Relaxed structures from a DFT study of CH3CH(C)NC(CH3)NCH(CH)CH3 adsorbed on Co(0001)

They can include metastable forms and reference structures, such as a clean host or a free molecule. Learned potentials proposed many of the starting structures, and made any amorphous part.

A slab (C8Co100H12N2, net moment 161.7 μB), relaxed in rev-vdW-DF2 with the first 50 atoms held:
122
Lattice="12.3913 0 0 -6.1956 10.7311 0 0 0 22.5" pbc="T T F"
Co 0 1.431 6
Co 2.478 1.431 6
Co 4.956 1.431 6
Co 7.435 1.431 6
Co 9.913 1.431 6
Co -1.239 3.577 6
Co 1.239 3.577 6
Co 3.717 3.577 6
Co 6.196 3.577 6
Co 8.674 3.577 6
Co -2.478 5.723 6
Co 0 5.723 6
Co 2.478 5.723 6
Co 4.957 5.723 6
Co 7.435 5.723 6
Co -3.717 7.87 6
Co -1.239 7.87 6
Co 1.239 7.87 6
Co 3.717 7.87 6
Co 6.196 7.87 6
Co -4.957 10.016 6
Co -2.478 10.016 6
Co 0 10.016 6
Co 2.478 10.016 6
Co 4.957 10.016 6
Co 1.239 0.715 8.001
Co 3.717 0.715 8.001
Co 6.196 0.715 8.001
Co 8.674 0.715 8.001
Co 11.152 0.715 8.001
Co 0 2.862 8.001
Co 2.478 2.862 8.001
Co 4.957 2.862 8.001
Co 7.435 2.862 8.001
Co 9.913 2.862 8.001
Co -1.239 5.008 8.001
Co 1.239 5.008 8.001
Co 3.717 5.008 8.001
Co 6.196 5.008 8.001
Co 8.674 5.008 8.001
Co -2.478 7.154 8.001
Co 0 7.154 8.001
Co 2.478 7.154 8.001
Co 4.957 7.154 8.001
Co 7.435 7.154 8.001
Co -3.717 9.3 8.001
Co -1.239 9.3 8.001
Co 1.239 9.3 8.001
Co 3.717 9.3 8.001
Co 6.196 9.3 8.001
Co 4.959 1.442 10.036
Co 7.437 1.432 10.042
Co 9.918 1.427 10.04
Co -1.24 3.574 10.04
Co 1.228 3.575 10.017
Co 3.726 3.566 10.024
Co 8.676 3.571 10.041
Co -2.479 5.722 10.035
Co -0.003 5.726 10.037
Co 2.477 5.723 10.026
Co 4.964 5.716 10.04
Co -3.716 7.871 10.015
Co -1.24 7.87 10.043
Co 1.234 7.87 10.042
Co 3.711 7.877 10.005
Co -2.487 10.016 10.031
Co -0.004 10.017 10.04
Co 2.475 10.02 10.04
Co 4.961 10.014 10.033
Co 0.017 1.422 10.066
Co 2.461 1.42 10.051
Co 6.199 3.584 10.066
Co 7.431 5.719 10.059
Co 6.194 7.889 10.056
Co -4.973 10.026 10.078
Co -3.693 9.258 11.941
Co 3.787 0.699 12.009
Co 6.205 0.715 11.979
Co 8.68 0.712 11.983
Co 11.142 0.712 11.973
Co -0.013 2.882 11.972
Co 2.483 2.946 11.986
Co 4.968 2.87 11.991
Co 7.442 2.854 11.985
Co 9.917 2.854 11.98
Co -1.234 5.012 11.98
Co 1.234 5.013 11.967
Co 3.688 5 11.962
Co 8.703 4.99 11.98
Co -2.479 7.143 11.972
Co 2.484 7.149 11.964
Co 4.929 7.106 11.977
Co 7.441 7.11 12.004
Co -0.003 7.154 11.988
Co -1.239 9.302 11.979
Co 1.235 9.3 11.983
Co 3.709 9.285 11.956
Co 6.191 5.01 12.06
Co 6.157 9.27 12.069
Co 1.232 0.686 12.189
C 2.665 1.588 13.167
C 6.149 6.589 13.387
H 6.106 5.551 13.87
N 6.511 8.921 13.951
N 1.162 0.302 14.097
C 6.197 7.599 14.528
C 2.192 1.245 14.559
H 4.064 7.968 14.664
C -5.258 9.854 14.678
H 0.823 2.903 14.793
H 2.998 0.741 15.127
H 7.014 7.288 15.209
C 4.879 7.626 15.32
C 1.64 2.423 15.354
H 2.431 3.169 15.518
H 4.63 6.618 15.684
H -3.814 9.022 16.033
C -4.76 9.588 16.075
H 4.944 8.305 16.184
H 1.253 2.092 16.33
H -4.573 10.524 16.614
H 6.916 8.997 16.657

A slab (C8Co100H12N2, net moment 162.6 μB), relaxed in rev-vdW-DF2 with the first 50 atoms held:
122
Lattice="12.3913 0 0 -6.1956 10.7311 0 0 0 22.5" pbc="T T F"
Co 0 1.431 6
Co 2.478 1.431 6
Co 4.956 1.431 6
Co 7.435 1.431 6
Co 9.913 1.431 6
Co -1.239 3.577 6
Co 1.239 3.577 6
Co 3.717 3.577 6
Co 6.196 3.577 6
Co 8.674 3.577 6
Co -2.478 5.723 6
Co 0 5.723 6
Co 2.478 5.723 6
Co 4.957 5.723 6
Co 7.435 5.723 6
Co -3.717 7.87 6
Co -1.239 7.87 6
Co 1.239 7.87 6
Co 3.717 7.87 6
Co 6.196 7.87 6
Co -4.957 10.016 6
Co -2.478 10.016 6
Co 0 10.016 6
Co 2.478 10.016 6
Co 4.957 10.016 6
Co 1.239 0.715 8.001
Co 3.717 0.715 8.001
Co 6.196 0.715 8.001
Co 8.674 0.715 8.001
Co 11.152 0.715 8.001
Co 0 2.862 8.001
Co 2.478 2.862 8.001
Co 4.957 2.862 8.001
Co 7.435 2.862 8.001
Co 9.913 2.862 8.001
Co -1.239 5.008 8.001
Co 1.239 5.008 8.001
Co 3.717 5.008 8.001
Co 6.196 5.008 8.001
Co 8.674 5.008 8.001
Co -2.478 7.154 8.001
Co 0 7.154 8.001
Co 2.478 7.154 8.001
Co 4.957 7.154 8.001
Co 7.435 7.154 8.001
Co -3.717 9.3 8.001
Co -1.239 9.3 8.001
Co 1.239 9.3 8.001
Co 3.717 9.3 8.001
Co 6.196 9.3 8.001
Co 4.951 1.421 10.035
Co 7.414 1.429 10.014
Co 9.925 1.425 10.039
Co -1.236 3.578 10.038
Co 1.238 3.574 10.042
Co 3.716 3.567 10.038
Co 6.191 3.572 10.041
Co 8.672 3.57 10.034
Co -2.475 5.714 10.04
Co 0.003 5.731 10.047
Co 2.475 5.712 10.043
Co 4.959 5.714 10.037
Co 7.429 5.715 10.037
Co 3.707 7.84 10.004
Co -3.711 7.85 10.015
Co 6.195 7.89 10.049
Co -2.467 10.021 10.041
Co 2.467 10.014 10.025
Co 4.976 10.038 10.046
Co -0.002 1.424 10.066
Co 2.464 1.417 10.055
Co -1.233 7.877 10.061
Co 1.245 7.88 10.064
Co -4.958 10.029 10.06
Co 0.009 10.007 10.075
Co -3.701 9.226 11.947
Co 3.778 9.227 11.911
Co 3.712 0.742 12.035
Co 6.192 0.748 11.971
Co 8.654 0.78 11.971
Co -0.002 2.881 11.98
Co 2.475 2.867 11.979
Co 4.945 2.853 11.979
Co 7.432 2.867 11.973
Co 9.91 2.885 11.968
Co -1.23 5.013 11.987
Co 1.236 5.013 11.989
Co 3.722 4.995 11.983
Co 6.195 4.994 11.988
Co 8.671 5 11.982
Co -2.472 7.117 11.973
Co 2.49 7.119 11.979
Co 4.966 7.119 11.963
Co 7.442 7.124 11.963
Co 0.018 7.176 11.993
Co -1.239 9.294 12.05
Co 1.22 0.754 12.061
Co 11.126 0.771 12.052
Co 1.278 9.299 12.132
Co 6.223 9.275 12.086
C 2.668 10.093 13.133
C -2.726 10.118 13.386
N -5.153 10.445 13.758
N 4.931 10.55 13.777
H -1.788 9.803 13.933
C 6.068 10.126 14.376
C -3.844 10.193 14.433
C 3.573 10.239 14.354
H 9.312 1.585 14.765
H -3.867 9.213 14.945
H 3.596 9.279 14.898
H 2.627 1.545 14.956
C 9.321 0.625 15.302
H 5.522 8.348 15.438
C 2.613 0.569 15.463
C 5.997 9.321 15.645
H 8.303 0.415 15.66
H 3.587 0.411 15.949
H 6.983 9.127 16.076
H 1.832 0.581 16.239
H 9.994 0.705 16.169
H 5.388 9.839 16.399

A slab (C8Co100H12N2, net moment 162 μB), relaxed in rev-vdW-DF2 with the first 50 atoms held:
122
Lattice="12.3913 0 0 -6.1956 10.7311 0 0 0 22.5" pbc="T T F"
Co 0 1.431 6
Co 2.478 1.431 6
Co 4.956 1.431 6
Co 7.435 1.431 6
Co 9.913 1.431 6
Co -1.239 3.577 6
Co 1.239 3.577 6
Co 3.717 3.577 6
Co 6.196 3.577 6
Co 8.674 3.577 6
Co -2.478 5.723 6
Co 0 5.723 6
Co 2.478 5.723 6
Co 4.957 5.723 6
Co 7.435 5.723 6
Co -3.717 7.87 6
Co -1.239 7.87 6
Co 1.239 7.87 6
Co 3.717 7.87 6
Co 6.196 7.87 6
Co -4.957 10.016 6
Co -2.478 10.016 6
Co 0 10.016 6
Co 2.478 10.016 6
Co 4.957 10.016 6
Co 1.239 0.715 8.001
Co 3.717 0.715 8.001
Co 6.196 0.715 8.001
Co 8.674 0.715 8.001
Co 11.152 0.715 8.001
Co 0 2.862 8.001
Co 2.478 2.862 8.001
Co 4.957 2.862 8.001
Co 7.435 2.862 8.001
Co 9.913 2.862 8.001
Co -1.239 5.008 8.001
Co 1.239 5.008 8.001
Co 3.717 5.008 8.001
Co 6.196 5.008 8.001
Co 8.674 5.008 8.001
Co -2.478 7.154 8.001
Co 0 7.154 8.001
Co 2.478 7.154 8.001
Co 4.957 7.154 8.001
Co 7.435 7.154 8.001
Co -3.717 9.3 8.001
Co -1.239 9.3 8.001
Co 1.239 9.3 8.001
Co 3.717 9.3 8.001
Co 6.196 9.3 8.001
Co 0 1.43 10.044
Co 2.483 1.43 10.046
Co -1.242 3.572 10.035
Co 1.24 3.571 10.048
Co 3.717 3.573 10.036
Co 6.202 3.576 10.025
Co 8.664 3.575 10.03
Co -2.472 5.732 10.024
Co 0 5.713 10.038
Co 2.476 5.714 10.045
Co 4.949 5.734 10.014
Co 7.437 5.731 10.03
Co 1.248 7.846 10.009
Co -1.23 7.877 10.03
Co 3.708 7.874 10.039
Co -4.956 10.016 10.044
Co -2.478 10.017 10.043
Co 2.485 10.026 10.04
Co 4.96 10.02 10.032
Co 4.971 1.424 10.069
Co 7.429 1.434 10.094
Co 9.904 1.419 10.053
Co -3.72 7.869 10.056
Co 6.201 7.869 10.052
Co 0.001 10.05 10.05
Co 1.18 9.205 11.944
Co 1.242 0.714 11.986
Co 3.728 0.71 11.995
Co 11.162 0.72 11.979
Co -0.005 2.861 11.986
Co 2.48 2.858 11.989
Co 4.943 2.874 11.967
Co 7.416 2.936 11.998
Co 9.92 2.873 11.957
Co -1.248 5.004 11.976
Co 1.234 4.997 11.989
Co 3.725 5.008 11.969
Co 6.156 5.038 11.965
Co 8.71 5.032 11.988
Co -0.01 7.131 11.968
Co 2.47 7.121 11.987
Co -2.444 7.168 11.971
Co 4.926 7.163 11.965
Co 7.435 7.163 12.043
Co -3.717 9.306 11.985
Co -1.239 9.307 11.974
Co 3.766 9.267 12.034
Co 6.192 9.305 11.978
Co 6.212 0.721 12.146
Co 8.648 0.733 12.105
C 2.439 9.809 13.139
C 7.423 5.536 13.361
H 7.435 6.571 13.848
N 7.622 0.916 13.893
N 7.451 3.179 13.925
C 7.352 4.526 14.51
C 1.974 10.381 14.453
C 7.656 2.078 14.613
H 5.193 4.456 14.71
H 0.063 9.384 14.664
H 2.865 10.594 15.075
H 8.229 4.706 15.168
C 0.985 9.535 15.248
C 6.066 4.705 15.333
H 1.425 8.548 15.458
H 5.967 5.751 15.659
C 7.911 2.061 16.093
H 6.063 4.062 16.225
H 0.729 10.017 16.203
H 8.75 1.396 16.338
H 8.146 3.06 16.473
H 7.026 1.686 16.63

A slab (C8Co100H12N2, net moment 162.6 μB), relaxed in rev-vdW-DF2 with the first 50 atoms held:
122
Lattice="12.3913 0 0 -6.1956 10.7311 0 0 0 22.5" pbc="T T F"
Co 0 1.431 6
Co 2.478 1.431 6
Co 4.956 1.431 6
Co 7.435 1.431 6
Co 9.913 1.431 6
Co -1.239 3.577 6
Co 1.239 3.577 6
Co 3.717 3.577 6
Co 6.196 3.577 6
Co 8.674 3.577 6
Co -2.478 5.723 6
Co 0 5.723 6
Co 2.478 5.723 6
Co 4.957 5.723 6
Co 7.435 5.723 6
Co -3.717 7.87 6
Co -1.239 7.87 6
Co 1.239 7.87 6
Co 3.717 7.87 6
Co 6.196 7.87 6
Co -4.957 10.016 6
Co -2.478 10.016 6
Co 0 10.016 6
Co 2.478 10.016 6
Co 4.957 10.016 6
Co 1.239 0.715 8.001
Co 3.717 0.715 8.001
Co 6.196 0.715 8.001
Co 8.674 0.715 8.001
Co 11.152 0.715 8.001
Co 0 2.862 8.001
Co 2.478 2.862 8.001
Co 4.957 2.862 8.001
Co 7.435 2.862 8.001
Co 9.913 2.862 8.001
Co -1.239 5.008 8.001
Co 1.239 5.008 8.001
Co 3.717 5.008 8.001
Co 6.196 5.008 8.001
Co 8.674 5.008 8.001
Co -2.478 7.154 8.001
Co 0 7.154 8.001
Co 2.478 7.154 8.001
Co 4.957 7.154 8.001
Co 7.435 7.154 8.001
Co -3.717 9.3 8.001
Co -1.239 9.3 8.001
Co 1.239 9.3 8.001
Co 3.717 9.3 8.001
Co 6.196 9.3 8.001
Co 2.489 1.399 10.004
Co 9.907 1.412 10.015
Co 0.002 1.451 10.049
Co 1.219 3.599 10.046
Co 3.727 3.576 10.027
Co 8.662 3.582 10.039
Co 2.466 5.718 10.04
Co 4.975 5.721 10.013
Co 7.44 5.714 10.034
Co -3.714 7.859 10.038
Co -1.236 7.867 10.042
Co 1.238 7.87 10.038
Co 3.721 7.863 10.034
Co 6.202 7.864 10.04
Co -4.959 10.005 10.037
Co -2.473 10.004 10.043
Co -0.002 10.023 10.047
Co 2.476 10.007 10.039
Co 4.962 10.009 10.037
Co 4.95 1.442 10.065
Co 7.429 1.437 10.06
Co -1.238 3.59 10.059
Co 6.187 3.569 10.074
Co -2.463 5.71 10.054
Co 0.002 5.716 10.066
Co 2.413 2.781 11.911
Co 9.893 2.793 11.944
Co 1.227 0.675 11.963
Co 3.704 0.679 11.979
Co 6.175 0.738 11.993
Co 8.666 0.679 11.972
Co 11.144 0.688 11.963
Co 7.432 2.854 12.05
Co 6.197 5.04 11.97
Co 8.682 5.035 12.031
Co 3.74 5.072 11.975
Co 7.446 7.144 11.979
Co -2.475 7.161 11.978
Co 0.004 7.173 11.98
Co 2.483 7.176 11.969
Co 4.959 7.16 11.972
Co -3.723 9.286 11.984
Co -1.236 9.305 11.989
Co 1.229 9.306 11.987
Co 3.72 9.293 11.981
Co 6.194 9.286 11.988
Co -0.029 2.837 12.087
Co 4.913 2.865 12.128
Co -1.222 5.048 12.059
Co 1.262 5.06 12.053
C 3.519 3.65 13.131
C 8.909 3.679 13.383
N -1.057 4.008 13.757
N 1.252 4.097 13.773
H 7.969 3.368 13.928
C 0.113 3.68 14.373
C 2.608 3.783 14.351
C 10.025 3.757 14.431
H 3.062 5.856 14.781
H 2.584 2.817 14.886
H 10.047 2.778 14.946
H -2.648 5.841 14.947
C 3.051 4.891 15.31
H 0.643 1.896 15.432
C -2.631 4.867 15.458
C 0.179 2.873 15.642
H 4.069 4.679 15.67
H 8.787 4.708 15.944
H -0.806 2.69 16.076
H -1.849 4.883 16.233
H 2.376 4.965 16.175
H 0.797 3.385 16.393
